Relaxed structures from a DFT study of Hf on Sc's site at the coherent twin boundary on (111) in Al3Sc (Pm-3m)

They can include metastable forms and reference structures, such as a clean host or a free molecule. Learned potentials proposed many of the starting structures, and made any amorphous part.

A guest at one site (Al126HfSc41), relaxed in r2SCAN:
168
Lattice="8.6692 -5.0052 0 0 10.0104 0 0 0 32.9508" pbc="T T T"
Sc 5.779 -3.337 1.234
Al 1.443 -0.833 1.235
Al 4.337 -0.833 1.235
Al 7.223 -0.834 1.236
Al 0 1.666 1.235
Sc 2.89 1.668 1.233
Al 5.779 1.666 1.235
Al 1.447 4.172 1.235
Al 4.333 4.172 1.235
Al 7.226 4.172 1.236
Sc 0 6.674 1.234
Al 2.89 6.672 1.236
Al 7.223 -2.502 3.596
Sc 0.002 0.001 3.606
Al 2.89 0.004 3.596
Sc 5.778 0.001 3.606
Al 8.668 0.001 3.596
Al 1.449 2.5 3.596
Al 4.331 2.5 3.596
Al 7.226 2.503 3.596
Sc 2.89 5.003 3.606
Al 5.781 5.006 3.596
Al 1.444 7.506 3.596
Al 4.335 7.506 3.596
Al 5.781 -1.669 5.947
Al 1.445 0.835 5.944
Al 4.334 0.835 5.944
Al 7.226 0.833 5.947
Al 2.89 3.336 5.944
Al 8.668 3.336 5.947
Al 1.445 5.841 5.947
Al 4.334 5.841 5.947
Al 7.223 5.838 5.947
Sc 2.89 -1.667 5.966
Sc 0.001 3.336 5.966
Sc 5.778 3.336 5.966
Sc 5.779 -3.337 8.292
Al 1.372 -0.793 8.292
Al 4.408 -0.793 8.292
Al 7.152 -0.793 8.292
Al 0 1.584 8.292
Al 5.78 1.584 8.292
Hf 2.89 1.668 8.292
Al 1.517 4.213 8.292
Al 4.262 4.213 8.292
Al 7.296 4.213 8.292
Al 2.89 6.59 8.292
Sc 0 6.674 8.292
Sc 2.89 -1.667 10.617
Al 5.781 -1.669 10.636
Al 1.445 0.835 10.639
Al 4.334 0.835 10.639
Al 7.226 0.833 10.636
Sc 0.001 3.336 10.617
Al 2.89 3.336 10.639
Sc 5.778 3.336 10.617
Al 8.668 3.336 10.636
Al 1.445 5.841 10.636
Al 4.334 5.841 10.636
Al 7.223 5.838 10.636
Al 7.223 -2.502 12.988
Sc 0.002 0.001 12.977
Al 2.89 0.004 12.987
Sc 5.778 0.001 12.977
Al 8.668 0.001 12.988
Al 1.449 2.5 12.987
Al 4.331 2.5 12.987
Al 7.226 2.503 12.988
Sc 2.89 5.003 12.977
Al 5.781 5.006 12.988
Al 1.444 7.506 12.988
Al 4.335 7.506 12.988
Sc 5.779 -3.337 15.349
Al 1.443 -0.833 15.348
Al 4.337 -0.833 15.348
Al 7.223 -0.834 15.347
Al 0 1.666 15.348
Al 5.779 1.666 15.348
Al 1.447 4.172 15.348
Al 4.333 4.172 15.348
Al 7.226 4.172 15.347
Sc 0 6.674 15.349
Al 2.89 6.672 15.347
Sc 2.89 1.668 15.35
Al 7.225 -4.172 17.709
Sc 2.89 -1.668 17.706
Al 5.78 -1.667 17.709
Al 1.443 0.833 17.709
Al 4.336 0.833 17.709
Al 7.223 0.834 17.709
Sc 0 3.337 17.706
Al 2.89 3.339 17.709
Sc 5.779 3.337 17.706
Al 1.446 5.839 17.709
Al 4.333 5.839 17.709
Al 0 8.343 17.709
Al 4.332 -2.501 20.07
Al 7.226 -2.501 20.07
Sc 0 0 20.077
Al 2.89 -0.002 20.07
Sc 5.78 0 20.077
Al 1.443 2.504 20.07
Al 4.336 2.504 20.07
Al 7.222 2.504 20.07
Al 0 5.003 20.07
Sc 2.89 5.005 20.077
Al 5.78 5.003 20.07
Al 1.447 7.509 20.07
Sc 5.779 -3.337 22.439
Al 1.446 -0.835 22.422
Al 4.333 -0.835 22.422
Al 7.226 -0.835 22.422
Al 0 1.67 22.422
Sc 2.89 1.668 22.44
Al 5.779 1.67 22.422
Al 1.443 4.17 22.422
Al 4.336 4.17 22.422
Al 7.223 4.17 22.422
Sc 0 6.674 22.439
Al 2.89 6.676 22.422
Al 7.297 -4.213 24.767
Sc 2.89 -1.668 24.767
Al 5.78 -1.585 24.767
Al 1.371 0.792 24.767
Al 4.408 0.792 24.767
Al 7.152 0.792 24.767
Sc 0 3.337 24.767
Sc 5.779 3.337 24.767
Al 2.89 3.422 24.767
Al 1.518 5.798 24.767
Al 4.262 5.798 24.767
Al 0 8.426 24.767
Sc 5.779 -3.337 27.095
Al 1.446 -0.835 27.112
Al 4.333 -0.835 27.112
Al 7.226 -0.835 27.112
Al 0 1.67 27.112
Sc 2.89 1.668 27.094
Al 5.779 1.67 27.112
Al 1.443 4.17 27.112
Al 4.336 4.17 27.112
Al 7.223 4.17 27.112
Sc 0 6.674 27.095
Al 2.89 6.676 27.112
Al 4.332 -2.501 29.464
Al 7.226 -2.501 29.464
Sc 0 0 29.457
Al 2.89 -0.002 29.464
Sc 5.78 0 29.457
Al 1.443 2.504 29.464
Al 4.336 2.504 29.464
Al 7.222 2.504 29.464
Al 0 5.003 29.464
Sc 2.89 5.005 29.457
Al 5.78 5.003 29.464
Al 1.447 7.509 29.464
Al 7.225 -4.172 31.825
Sc 2.89 -1.668 31.828
Al 5.78 -1.667 31.825
Al 1.443 0.833 31.825
Al 4.336 0.833 31.825
Al 7.223 0.834 31.825
Sc 0 3.337 31.828
Al 2.89 3.339 31.825
Sc 5.779 3.337 31.828
Al 1.446 5.839 31.825
Al 4.333 5.839 31.825
Al 0 8.343 31.825

A guest at one site (Al126HfSc41), relaxed in r2SCAN:
168
Lattice="8.6692 -5.0052 0 0 10.0104 0 0 0 32.9508" pbc="T T T"
Al 1.444 -0.833 1.237
Al 4.336 -0.834 1.237
Al 7.223 -0.834 1.237
Al 0.001 1.667 1.237
Sc 2.892 1.669 1.237
Al 5.779 1.671 1.234
Sc 8.667 1.669 1.237
Al 1.446 4.173 1.237
Al 4.336 4.17 1.234
Al 7.223 4.17 1.234
Al 2.889 6.672 1.237
Sc 5.779 6.671 1.237
Al 4.338 -2.503 3.598
Al 7.221 -2.503 3.598
Sc 0 0 3.602
Al 2.889 0.003 3.598
Sc 5.779 0 3.602
Al 1.447 2.5 3.598
Al 4.335 2.503 3.596
Al 7.224 2.503 3.596
Al 0.001 5.008 3.598
Sc 2.89 5.005 3.602
Al 5.779 5.005 3.596
Al 1.443 7.505 3.598
Al 7.223 -4.171 5.944
Al 5.779 -1.67 5.945
Al 1.446 0.835 5.945
Al 4.334 0.835 5.944
Al 7.225 0.835 5.944
Al 2.89 3.335 5.944
Hf 5.779 3.337 5.945
Al 1.443 5.84 5.945
Al 4.336 5.84 5.944
Al -0.001 8.34 5.944
Sc 2.89 -1.668 5.966
Sc 0 3.337 5.966
Al 8.667 -3.428 8.287
Sc 5.779 -3.333 8.288
Al 4.412 -0.787 8.287
Al 7.147 -0.787 8.287
Al 5.779 1.6 8.288
Sc 2.887 1.667 8.288
Al 1.525 4.214 8.287
Al 4.276 4.205 8.288
Al 7.283 4.205 8.288
Al 2.892 6.583 8.287
Sc 0.003 6.672 8.288
Al 1.365 9.22 8.287
Sc 2.89 -1.668 10.612
Al 5.779 -1.668 10.634
Al 1.445 0.834 10.634
Al 4.331 0.838 10.636
Al 7.228 0.838 10.636
Sc 0 3.337 10.612
Al 2.891 3.332 10.636
Sc 5.779 3.337 10.641
Al 8.668 3.332 10.636
Al 1.445 5.839 10.634
Al 4.339 5.841 10.636
Al 7.22 5.841 10.636
Al 4.335 -2.502 12.987
Al 7.224 -2.502 12.987
Al 2.889 0 12.987
Sc 5.779 0.002 12.978
Al 1.445 2.502 12.987
Al 4.332 2.501 12.992
Al 7.227 2.501 12.992
Al 0.001 5.005 12.987
Sc 2.891 5.004 12.978
Al 5.779 5.008 12.992
Sc 8.668 5.004 12.978
Al 1.445 7.507 12.987
Al 1.444 -0.834 15.347
Al 4.336 -0.833 15.347
Al 7.223 -0.833 15.347
Al 0 1.667 15.347
Al 5.779 1.667 15.349
Al 1.446 4.172 15.347
Al 4.333 4.172 15.349
Al 7.226 4.172 15.349
Al 2.89 6.672 15.347
Sc 5.779 -3.336 15.351
Sc 2.889 1.668 15.351
Sc 0.001 6.673 15.351
Al 7.225 -4.172 17.709
Sc 2.89 -1.668 17.706
Al 5.779 -1.666 17.709
Al 1.443 0.833 17.709
Al 4.335 0.834 17.709
Al 7.223 0.834 17.709
Sc 0 3.337 17.706
Al 2.89 3.338 17.709
Sc 5.779 3.337 17.708
Al 1.447 5.838 17.709
Al 4.334 5.839 17.709
Al 0 8.343 17.709
Al 4.333 -2.501 20.07
Al 7.226 -2.501 20.07
Sc 0 0 20.077
Al 2.89 -0.002 20.07
Sc 5.779 0 20.077
Al 1.443 2.504 20.07
Al 4.336 2.503 20.07
Al 7.223 2.503 20.07
Al 0 5.003 20.07
Sc 2.89 5.005 20.077
Al 5.779 5.004 20.07
Al 1.447 7.509 20.07
Sc 5.779 -3.337 22.439
Al 1.447 -0.835 22.422
Al 4.333 -0.835 22.422
Al 7.226 -0.835 22.422
Al 0 1.67 22.422
Sc 2.89 1.668 22.439
Al 5.779 1.67 22.423
Al 1.443 4.17 22.422
Al 4.336 4.17 22.423
Al 7.223 4.17 22.423
Sc 0 6.673 22.439
Al 2.89 6.675 22.422
Al 7.297 -4.213 24.767
Sc 2.89 -1.668 24.768
Al 5.779 -1.584 24.768
Al 1.372 0.792 24.768
Al 4.408 0.792 24.767
Al 7.151 0.792 24.767
Sc 0 3.337 24.768
Sc 5.779 3.337 24.768
Al 2.89 3.421 24.767
Al 1.518 5.797 24.768
Al 4.262 5.797 24.767
Al 0 8.426 24.767
Sc 5.779 -3.337 27.095
Al 1.446 -0.835 27.113
Al 4.333 -0.835 27.113
Al 7.226 -0.835 27.113
Al 0 1.67 27.113
Sc 2.89 1.668 27.095
Al 5.779 1.67 27.113
Al 1.443 4.17 27.113
Al 4.336 4.17 27.113
Al 7.223 4.17 27.113
Sc 0 6.674 27.095
Al 2.89 6.675 27.113
Al 4.333 -2.501 29.465
Al 7.226 -2.501 29.465
Sc 0 0 29.458
Al 2.889 -0.002 29.465
Sc 5.779 0 29.458
Al 1.443 2.503 29.465
Al 4.336 2.503 29.465
Al 7.223 2.503 29.465
Al 0 5.003 29.465
Sc 2.89 5.005 29.458
Al 5.779 5.004 29.465
Al 1.447 7.509 29.465
Al 7.225 -4.171 31.826
Sc 2.89 -1.668 31.831
Al 5.779 -1.666 31.826
Al 1.443 0.833 31.826
Al 4.335 0.834 31.826
Al 7.224 0.834 31.826
Sc 0 3.337 31.831
Al 2.89 3.337 31.826
Sc 5.779 3.337 31.827
Al 1.447 5.838 31.826
Al 4.334 5.839 31.826
Al 0 8.342 31.826

A guest at one site (Al126HfSc41), relaxed in r2SCAN:
168
Lattice="8.6692 -5.0052 0 0 10.0104 0 0 0 32.9508" pbc="T T T"
Sc 5.78 -3.337 1.234
Al 1.444 -0.834 1.24
Al 4.335 -0.837 1.24
Al 7.226 -0.833 1.24
Al 0 1.668 1.24
Sc 2.889 1.668 1.234
Al 5.777 1.67 1.24
Al 1.443 4.172 1.24
Al 4.335 4.168 1.24
Al 7.225 4.171 1.24
Sc 0 6.674 1.234
Al 2.892 6.675 1.24
Al 4.336 -2.503 3.595
Al 7.222 -2.502 3.595
Hf 0 0 3.605
Al 2.891 0.002 3.595
Sc 5.779 0 3.603
Al 1.447 2.503 3.595
Al 4.333 2.502 3.595
Al 7.225 2.501 3.595
Al 0 5.007 3.595
Sc 2.89 5.005 3.603
Al 5.778 5.007 3.595
Al 1.444 7.506 3.595
Al 7.219 -4.168 5.944
Al 5.777 -1.671 5.943
Al 1.45 0.837 5.944
Al 4.333 0.838 5.943
Al 7.228 0.834 5.943
Al 2.892 3.334 5.943
Al 1.441 5.839 5.943
Al 4.336 5.843 5.943
Al 0 8.336 5.944
Sc 2.89 -1.668 5.962
Sc 0 3.337 5.962
Sc 5.779 3.337 5.962
Sc 5.782 -3.338 8.286
Al 1.372 -0.792 8.288
Al 4.409 -0.792 8.288
Al 7.151 -0.791 8.288
Al 0 1.584 8.288
Al 5.779 1.583 8.288
Sc 2.888 1.667 8.286
Al 1.518 4.214 8.288
Al 4.26 4.213 8.288
Al 7.297 4.213 8.288
Al 2.891 6.588 8.288
Sc 0 6.676 8.286
Al 7.222 -4.169 10.633
Sc 2.89 -1.669 10.615
Al 5.78 -1.671 10.633
Al 1.448 0.836 10.633
Al 4.332 0.835 10.633
Al 7.226 0.836 10.633
Sc 0 3.337 10.615
Al 2.889 3.334 10.633
Sc 5.779 3.337 10.615
Al 1.443 5.841 10.633
Al 4.337 5.84 10.633
Al 0 8.339 10.633
Al 4.336 -2.504 12.986
Al 7.223 -2.504 12.986
Sc 0 0 12.976
Al 2.89 0.002 12.986
Sc 5.779 0 12.978
Al 1.447 2.502 12.986
Al 4.333 2.502 12.986
Al 7.226 2.502 12.986
Al 0 5.007 12.986
Sc 2.89 5.005 12.978
Al 5.78 5.007 12.986
Al 1.443 7.507 12.986
Sc 5.779 -3.337 15.349
Al 1.444 -0.833 15.346
Al 4.335 -0.834 15.346
Al 7.223 -0.834 15.346
Al 0 1.667 15.346
Sc 2.89 1.668 15.349
Al 5.78 1.667 15.346
Al 1.446 4.171 15.346
Al 4.334 4.172 15.346
Al 7.226 4.172 15.346
Sc 0 6.673 15.349
Al 2.89 6.672 15.346
Al 7.226 -4.172 17.708
Sc 2.89 -1.668 17.705
Al 5.779 -1.667 17.708
Al 1.444 0.833 17.708
Al 4.336 0.834 17.708
Al 7.223 0.834 17.708
Sc 0 3.337 17.705
Al 2.89 3.338 17.708
Sc 5.78 3.337 17.705
Al 1.446 5.839 17.708
Al 4.333 5.839 17.708
Al 0 8.343 17.708
Al 4.333 -2.502 20.07
Al 7.226 -2.501 20.07
Sc 0 0 20.078
Al 2.89 -0.002 20.07
Sc 5.779 0 20.077
Al 1.443 2.504 20.07
Al 4.336 2.504 20.07
Al 7.222 2.504 20.07
Al 0 5.003 20.07
Sc 2.89 5.005 20.077
Al 5.779 5.003 20.07
Al 1.447 7.509 20.07
Sc 5.78 -3.337 22.439
Al 1.447 -0.835 22.423
Al 4.333 -0.835 22.423
Al 7.226 -0.835 22.423
Al 0 1.67 22.423
Sc 2.89 1.668 22.439
Al 5.779 1.67 22.423
Al 1.443 4.17 22.423
Al 4.336 4.17 22.423
Al 7.223 4.17 22.423
Sc 0 6.674 22.439
Al 2.89 6.676 22.423
Al 7.297 -4.213 24.769
Sc 2.89 -1.668 24.769
Al 5.779 -1.584 24.768
Al 1.372 0.792 24.769
Al 4.407 0.792 24.768
Al 7.152 0.792 24.768
Sc 0 3.337 24.769
Sc 5.78 3.337 24.769
Al 2.89 3.421 24.768
Al 1.517 5.797 24.768
Al 4.262 5.798 24.768
Al 0 8.426 24.769
Sc 5.779 -3.337 27.097
Al 1.447 -0.835 27.115
Al 4.333 -0.835 27.114
Al 7.226 -0.835 27.114
Al 0 1.671 27.115
Sc 2.89 1.668 27.097
Al 5.779 1.67 27.114
Al 1.443 4.17 27.114
Al 4.336 4.17 27.114
Al 7.222 4.17 27.115
Sc 0 6.674 27.097
Al 2.89 6.675 27.114
Al 4.333 -2.502 29.467
Al 7.227 -2.501 29.467
Sc 0 0 29.46
Al 2.89 -0.003 29.467
Sc 5.779 0 29.46
Al 1.443 2.504 29.467
Al 4.336 2.504 29.467
Al 7.222 2.504 29.467
Al 0 5.003 29.467
Sc 2.89 5.005 29.46
Al 5.78 5.003 29.467
Al 1.447 7.509 29.467
Al 7.227 -4.173 31.828
Sc 2.887 -1.667 31.834
Al 5.779 -1.667 31.828
Al 1.442 0.833 31.828
Al 4.336 0.834 31.828
Al 7.224 0.833 31.828
Sc 0 3.334 31.834
Al 2.891 3.338 31.828
Sc 5.782 3.338 31.834
Al 1.445 5.838 31.828
Al 4.333 5.84 31.828
Al 0 8.345 31.828

A guest at one site (Al126HfSc41), relaxed in r2SCAN:
168
Lattice="8.6692 -5.0052 0 0 10.0104 0 0 0 32.9508" pbc="T T T"
Sc 5.779 -3.337 1.231
Al 8.668 -3.338 1.234
Al 4.336 -0.834 1.234
Al 7.223 -0.833 1.234
Hf 2.89 1.668 1.232
Al 5.78 1.667 1.234
Al 1.446 4.173 1.234
Al 4.334 4.173 1.234
Al 7.226 4.172 1.234
Sc 0 6.674 1.231
Al 2.89 6.672 1.234
Al 1.443 9.176 1.234
Al 7.224 -2.5 3.589
Sc 0 0 3.6
Al 2.89 0.002 3.59
Sc 5.779 0 3.6
Al 8.667 -0.001 3.589
Al 1.446 2.502 3.59
Al 4.333 2.502 3.59
Al 7.225 2.505 3.589
Sc 2.89 5.005 3.6
Al 5.782 5.004 3.589
Al 1.447 7.506 3.589
Al 4.333 7.506 3.589
Al 5.78 -1.67 5.944
Al 1.449 0.836 5.944
Al 4.331 0.836 5.944
Al 7.226 0.834 5.944
Al 2.89 3.332 5.944
Al 8.668 3.336 5.944
Al 1.444 5.841 5.944
Al 4.335 5.841 5.944
Al 7.223 5.839 5.944
Sc 2.89 -1.666 5.957
Sc 0.002 3.335 5.957
Sc 5.777 3.335 5.957
Sc 5.779 -3.337 8.288
Al 1.373 -0.792 8.289
Al 4.407 -0.792 8.289
Al 7.152 -0.792 8.289
Al 0 1.585 8.289
Al 5.779 1.585 8.289
Sc 2.89 1.668 8.288
Al 1.517 4.213 8.289
Al 4.262 4.213 8.289
Al 7.297 4.213 8.289
Al 2.89 6.59 8.289
Sc 0 6.674 8.288
Al 7.223 -4.17 10.634
Sc 2.89 -1.668 10.618
Al 5.779 -1.67 10.634
Al 1.447 0.835 10.635
Al 4.333 0.835 10.635
Al 7.226 0.835 10.634
Sc 0 3.337 10.618
Al 2.89 3.335 10.635
Sc 5.779 3.337 10.618
Al 1.443 5.84 10.634
Al 4.336 5.84 10.634
Al 0 8.34 10.634
Al 4.336 -2.504 12.987
Al 7.223 -2.504 12.987
Sc 0 0 12.98
Al 2.89 0.002 12.987
Sc 5.779 0 12.98
Al 1.447 2.501 12.987
Al 4.333 2.501 12.987
Al 7.226 2.502 12.987
Al 0 5.007 12.987
Sc 2.89 5.005 12.98
Al 5.78 5.007 12.987
Al 1.443 7.507 12.987
Al 1.444 -0.833 15.348
Al 4.336 -0.833 15.348
Al 7.223 -0.834 15.348
Al 0 1.667 15.348
Al 5.779 1.667 15.348
Al 1.446 4.172 15.348
Al 4.333 4.172 15.348
Al 7.225 4.172 15.348
Al 2.89 6.672 15.348
Sc 5.779 -3.337 15.351
Sc 2.89 1.668 15.351
Sc 0 6.674 15.351
Al 7.225 -4.172 17.71
Sc 2.89 -1.668 17.707
Al 5.78 -1.667 17.71
Al 1.444 0.834 17.71
Al 4.336 0.834 17.71
Al 7.223 0.833 17.71
Sc 0 3.337 17.707
Al 2.89 3.338 17.71
Sc 5.779 3.337 17.707
Al 1.446 5.839 17.71
Al 4.333 5.839 17.71
Al 0 8.343 17.71
Al 4.333 -2.502 20.07
Al 7.226 -2.501 20.07
Sc 0 0 20.079
Al 2.89 -0.002 20.07
Sc 5.779 0 20.079
Al 1.443 2.504 20.07
Al 4.336 2.504 20.07
Al 7.223 2.504 20.07
Al 0 5.003 20.07
Sc 2.89 5.005 20.079
Al 5.78 5.003 20.07
Al 1.447 7.509 20.07
Sc 5.779 -3.337 22.44
Al 1.447 -0.835 22.424
Al 4.333 -0.835 22.424
Al 7.226 -0.835 22.424
Al 0 1.67 22.424
Sc 2.89 1.668 22.439
Al 5.779 1.67 22.424
Al 1.443 4.17 22.424
Al 4.336 4.17 22.424
Al 7.223 4.17 22.424
Sc 0 6.674 22.44
Al 2.89 6.675 22.424
Al 7.297 -4.213 24.769
Sc 2.89 -1.668 24.769
Al 5.779 -1.584 24.769
Al 1.373 0.793 24.769
Al 4.407 0.793 24.769
Al 7.152 0.792 24.769
Sc 0 3.337 24.769
Sc 5.78 3.337 24.769
Al 2.89 3.42 24.769
Al 1.518 5.797 24.769
Al 4.262 5.797 24.769
Al 0 8.426 24.769
Sc 5.779 -3.337 27.099
Al 1.446 -0.835 27.114
Al 4.334 -0.835 27.114
Al 7.226 -0.835 27.115
Al 0 1.67 27.114
Sc 2.89 1.668 27.099
Al 5.779 1.67 27.114
Al 1.444 4.17 27.114
Al 4.336 4.17 27.114
Al 7.223 4.17 27.115
Sc 0 6.674 27.099
Al 2.89 6.676 27.115
Al 7.226 -2.501 29.468
Sc 0.002 0.001 29.462
Al 2.89 0.001 29.467
Sc 5.777 0.001 29.462
Al 8.668 -0.002 29.468
Al 1.446 2.502 29.467
Al 4.334 2.502 29.467
Al 7.223 2.505 29.468
Sc 2.89 5.003 29.462
Al 5.78 5.003 29.468
Al 1.447 7.508 29.468
Al 4.332 7.508 29.468
Sc 2.89 -1.668 31.829
Al 5.782 -1.664 31.829
Al 1.443 0.833 31.829
Al 4.336 0.833 31.829
Al 7.222 0.83 31.829
Sc 0.001 3.336 31.829
Al 2.89 3.339 31.829
Sc 5.779 3.336 31.829
Al 8.667 3.341 31.829
Al 1.45 5.839 31.829
Al 4.33 5.839 31.829
Al 7.227 5.835 31.829
